Relaxed surfaces of Ca6Sn2NH (Fm-3m)

Miller indices refer to the conventional cell with roughly a = 9.8 Å. A slab's termination, or an adsorbate's site, needn't be the most stable one. Unless it was free, the lattice is the bulk crystal's, which may come from another functional.

A (111) slab (36 Ca, 6 H, 6 N and 12 Sn atoms), relaxed in r2SCAN:
60
Lattice="6.9408 0 0 0 12.0219 0 0 0 32.0215" pbc="T T F"
H 0 4.002 7.976
Ca 1.717 4.983 8.947
Ca 5.224 4.983 8.947
Sn 3.47 1.941 9.026
Ca 0 2.037 8.981
Ca 3.47 7.962 9.04
Sn 0 8.08 8.991
Ca 1.699 11.059 9.078
Ca 5.242 11.059 9.078
N 3.47 6.002 10.233
N 0 0.01 10.295
Ca 3.47 4.068 11.644
Ca 1.662 0.996 11.706
Ca 5.279 0.996 11.706
Ca 1.791 6.946 11.679
Ca 5.15 6.946 11.679
Ca 0 10.104 11.736
Sn 0 4.019 11.793
Sn 3.47 10.003 11.754
H 3.47 2.004 13.209
H 0 8.014 13.201
Ca 1.671 3.055 14.647
Ca 5.27 3.055 14.647
Sn 3.47 6.014 14.572
Ca 3.47 11.944 14.646
Sn 0 12.019 14.583
Ca 0 5.935 14.654
Ca 1.803 9.043 14.654
Ca 5.138 9.043 14.654
N 0 4.007 16.011
N 3.47 10.018 16.011
Sn 3.47 2 17.45
Ca 0 2.079 17.368
Ca 1.671 4.96 17.374
Ca 5.27 4.96 17.374
Sn 0 8.017 17.439
Ca 3.47 8.092 17.375
Ca 1.803 10.994 17.368
Ca 5.138 10.994 17.368
H 0 0.001 18.82
H 3.47 6.01 18.813
Sn 0 3.995 20.228
Ca 1.791 1.069 20.343
Ca 5.15 1.069 20.343
Ca 1.662 7.019 20.315
Ca 5.279 7.019 20.315
Ca 0 9.932 20.286
Sn 3.47 10.034 20.268
Ca 3.47 3.947 20.377
N 0 8.004 21.727
N 3.47 2.012 21.789
Ca 1.699 8.978 22.943
Ca 5.242 8.978 22.943
Ca 3.47 0.053 22.982
Ca 0 5.978 23.041
Sn 3.47 6.073 22.995
Sn 0 11.956 23.03
Ca 1.717 3.032 23.075
Ca 5.224 3.032 23.075
H 0 4.013 24.046

A (111) slab (18 Ca, 3 H, 3 N and 6 Sn atoms), relaxed in r2SCAN with the first 12 atoms held:
30
Lattice="6.9408 0 0 -3.4704 6.0109 0 0 0 30.6047" pbc="T T F"
Sn 0 4.007 11.76
H 3.47 2.004 13.177
Sn 0 0 14.594
Ca -1.668 3.045 14.649
Ca 1.668 3.045 14.649
Ca 0 5.933 14.649
N 0 4.007 16.011
Sn 3.47 2.004 17.428
Ca 0 2.082 17.372
Ca -1.668 4.97 17.372
Ca 1.668 4.97 17.372
H 0 0 18.844
H 0 4.007 7.967
Ca 0 2.023 8.939
Ca -1.718 4.999 8.939
Ca 1.718 4.999 8.939
Sn 3.47 2.004 9.029
N 0 0 10.225
Ca 1.672 0.965 11.626
Ca 5.269 0.965 11.626
Ca 3.47 4.08 11.626
Ca 1.803 1.041 20.301
Ca 5.138 1.041 20.301
Ca 3.47 3.929 20.301
Sn 0 4.007 20.316
N 3.47 2.004 21.758
Ca 3.47 0.033 22.993
Ca 1.764 2.989 22.993
Ca 5.177 2.989 22.993
Sn 0 0 23.054

A (110) slab (18 Ca, 3 H, 3 N and 6 Sn atoms), relaxed in r2SCAN:
30
Lattice="6.9408 0 0 0 9.8158 0 0 0 25.2959" pbc="T T F"
Ca 1.84 0 7.753
Ca 5.101 0 7.753
N 0 0 9.064
Sn 3.47 2.345 9.238
Sn 3.47 7.471 9.238
Ca 0 2.485 9.269
Ca 0 7.331 9.269
H 0 4.908 9.533
Ca 1.659 0 10.904
Ca 5.282 0 10.904
Ca 1.844 4.908 10.913
Ca 5.097 4.908 10.913
H 3.47 0 12.648
Sn 0 2.435 12.648
Ca 3.47 2.565 12.648
N 3.47 4.908 12.648
Ca 3.47 7.251 12.648
Sn 0 7.38 12.648
Ca 1.659 0 14.392
Ca 5.282 0 14.392
Ca 1.844 4.908 14.383
Ca 5.097 4.908 14.383
H 0 4.908 15.762
Ca 0 2.485 16.027
Ca 0 7.331 16.027
Sn 3.47 2.345 16.058
Sn 3.47 7.471 16.058
N 0 0 16.232
Ca 1.84 0 17.542
Ca 5.101 0 17.542

A (331) slab (30 Ca, 5 H, 5 N and 10 Sn atoms), relaxed in r2SCAN with the first 19 atoms held:
50
Lattice="6.9408 0 0 3.4704 15.1272 0 0 0 27.2737" pbc="T T F"
Sn 6.941 4.777 11.948
Ca 3.47 4.87 11.926
Ca 5.273 12.356 12.014
Ca 8.608 12.356 12.014
H 3.47 2.389 12.511
Ca 1.803 7.548 13.008
Ca 5.138 7.548 13.008
Sn 0 0 13.074
Ca 6.941 15.034 13.096
N 6.941 12.739 13.637
Sn 3.47 10.35 14.2
Ca 6.941 10.443 14.178
Ca 1.668 2.802 14.266
Ca 5.273 2.802 14.266
H 6.941 7.962 14.763
Ca 6.941 5.48 15.348
Sn 3.47 5.573 15.326
Ca 5.273 13.121 15.26
Ca 8.608 13.121 15.26
Ca 1.83 1.264 7.726
Ca 5.111 1.264 7.726
Sn 3.47 4.009 8.583
Ca 6.941 3.899 8.728
N 6.941 1.568 9.038
Sn 6.941 14.49 9.698
Ca 1.762 6.828 9.83
Ca 5.179 6.828 9.83
Ca 3.47 14.282 9.779
H 3.47 12.047 10.616
Ca 1.657 1.933 10.857
Ca 5.284 1.933 10.857
Sn 6.941 9.419 10.907
Ca 3.47 9.627 10.936
N 3.47 7.207 11.312
N 6.941 3.145 15.939
Ca 6.941 0.754 16.338
Sn 3.47 0.891 16.265
Ca 5.122 8.366 16.445
Ca 8.76 8.366 16.445
H 3.47 13.429 16.642
Ca 1.761 3.546 17.503
Ca 5.18 3.546 17.503
Sn 6.941 11.004 17.527
Ca 3.47 11.176 17.48
N 3.47 8.804 18.239
Ca 3.47 6.336 18.625
Sn 6.941 6.404 18.627
H 3.47 4.152 18.792
Ca 5.311 9.082 19.514
Ca 8.57 9.082 19.514

A (221) slab (42 Ca, 7 H, 7 N and 14 Sn atoms), relaxed in r2SCAN with the first 26 atoms held:
70
Lattice="6.9408 0 0 0 20.8225 0 0 0 28.0439" pbc="T T F"
Ca 1.803 8.653 12.29
Ca 5.138 8.653 12.29
H 3.47 3.47 12.354
N 0 13.882 12.354
Ca 1.803 19.11 12.418
Ca 5.138 19.11 12.418
Ca 0 11.658 13.14
Ca 3.47 1.067 13.204
Sn 0 1.157 13.172
Sn 3.47 11.568 13.172
Ca 1.668 14.438 13.926
Ca 5.273 14.438 13.926
H 0 9.254 13.99
N 3.47 19.666 13.99
Ca 1.668 4.071 14.054
Ca 5.273 4.071 14.054
Ca 0 6.851 14.84
Sn 3.47 6.941 14.808
Sn 0 17.352 14.808
Ca 3.47 17.442 14.776
N 0 4.627 15.626
H 3.47 15.038 15.626
Ca 1.803 20.222 15.562
Ca 5.138 20.222 15.562
Ca 1.803 9.855 15.69
Ca 5.138 9.855 15.69
Ca 1.809 1.781 7.68
Ca 5.132 1.781 7.68
Ca 0 4.514 8.344
Sn 3.47 4.649 8.262
N 0 2.26 8.99
Ca 1.771 7.524 9.178
Ca 5.17 7.524 9.178
Sn 3.47 0.156 9.894
Sn 0 10.405 9.907
Ca 3.47 10.369 10.019
Ca 0 20.773 9.983
N 3.47 8.127 10.625
Ca 1.659 2.834 10.727
Ca 5.282 2.834 10.727
Ca 1.703 13.352 10.874
Ca 5.238 13.352 10.874
H 0 18.638 11.07
Sn 0 5.793 11.432
Ca 3.47 5.871 11.523
Sn 3.47 16.064 11.634
Ca 0 16.271 11.652
Ca 0 2.281 16.331
Sn 3.47 2.396 16.259
Sn 0 12.753 16.394
Ca 3.47 12.624 16.554
H 0 20.686 16.903
Ca 1.749 5.216 17.184
Ca 5.192 5.216 17.184
Ca 1.652 15.631 17.248
Ca 5.289 15.631 17.248
N 3.47 10.395 17.333
Sn 0 8.132 17.919
Ca 3.47 8.071 17.992
Ca 0 18.535 17.98
Sn 3.47 18.373 18.052
H 3.47 5.901 18.39
Ca 1.702 10.943 18.842
Ca 5.239 10.943 18.842
N 0 16.26 18.988
Ca 0 13.849 19.625
Sn 3.47 13.927 19.651
H 0 11.7 20.045
Ca 1.838 16.674 20.234
Ca 5.103 16.674 20.234
